Relaxed structures: R-3m SrSn2As2(0001) on P42/mnm MgF2(100)

7 cells of SrSn2As2(0001) on 8 of MgF2(100), with [10-10] along [01-2]; the film is strained by +3.9% and −1.4% in the plane and −1.0% along its normal. The learned potential PET-MAD placed the film on the substrate, for up to three pairs of terminations. DFT then relaxed up to 6 Å on each side of the interface, with the rest of the substrate held and the rest of the film rigid, and the same atoms of each slab alone.

The strained slab of R-3m SrSn2As2(0001) alone (28 As, 28 Sn and 14 Sr atoms), relaxed in r2SCAN+rVV10:
70
Lattice="6.0533 4.5863 0 -6.0533 13.759 0 0 0 28.8" pbc="T T F"
Sn 1.372 3.444 6.669
Sn -1.222 6.721 6.669
Sn 3.102 7.376 6.669
Sn -3.816 9.996 6.669
Sn 0.507 10.652 6.669
Sn -2.087 13.928 6.669
Sn -0.357 17.859 6.669
As -0.929 4.313 8.049
As 3.394 4.968 8.049
As 0.8 8.244 8.049
As -1.794 11.52 8.048
As 2.53 12.175 8.049
As -4.388 14.796 8.048
As -0.065 15.451 8.048
Sr -0.656 1.881 9.992
Sr 1.074 5.812 9.992
Sr -1.52 9.088 9.992
Sr 2.803 9.743 9.992
Sr -4.115 12.364 9.992
Sr 0.209 13.019 9.992
Sr -2.385 16.295 9.992
As 1.347 3.378 11.955
As -1.247 6.654 11.955
As 3.077 7.309 11.955
As -3.841 9.93 11.955
As 0.482 10.585 11.955
As -2.112 13.861 11.955
As -0.383 17.792 11.955
Sn -0.951 4.254 13.291
Sn 3.372 4.909 13.291
Sn 0.778 8.185 13.291
Sn -1.816 11.461 13.291
Sn 2.508 12.116 13.291
Sn -4.41 14.737 13.291
Sn -0.087 15.392 13.291
Sn -0.688 1.824 15.505
Sn 1.041 5.755 15.505
Sn -1.553 9.031 15.505
Sn 2.771 9.686 15.505
Sn -4.147 12.307 15.505
Sn 0.177 12.962 15.505
Sn -2.418 16.238 15.505
As 1.341 3.36 16.848
As -1.253 6.636 16.848
As 3.07 7.291 16.848
As -3.848 9.912 16.848
As 0.476 10.567 16.848
As -2.118 13.843 16.848
As -0.389 17.774 16.848
Sr -0.976 4.212 18.797
Sr 3.348 4.867 18.797
Sr 0.753 8.143 18.797
Sr -1.841 11.419 18.797
Sr 2.483 12.074 18.797
Sr -4.435 14.695 18.797
Sr -0.112 15.35 18.797
As -0.698 1.789 20.71
As 1.032 5.72 20.71
As -1.563 8.996 20.71
As 2.761 9.652 20.71
As -4.157 12.272 20.71
As 0.167 12.928 20.71
As -2.427 16.204 20.71
Sn 1.318 3.3 22.076
Sn -1.276 6.575 22.076
Sn 3.048 7.231 22.076
Sn -3.87 9.851 22.076
Sn 0.453 10.507 22.076
Sn -2.141 13.783 22.076
Sn -0.411 17.714 22.076
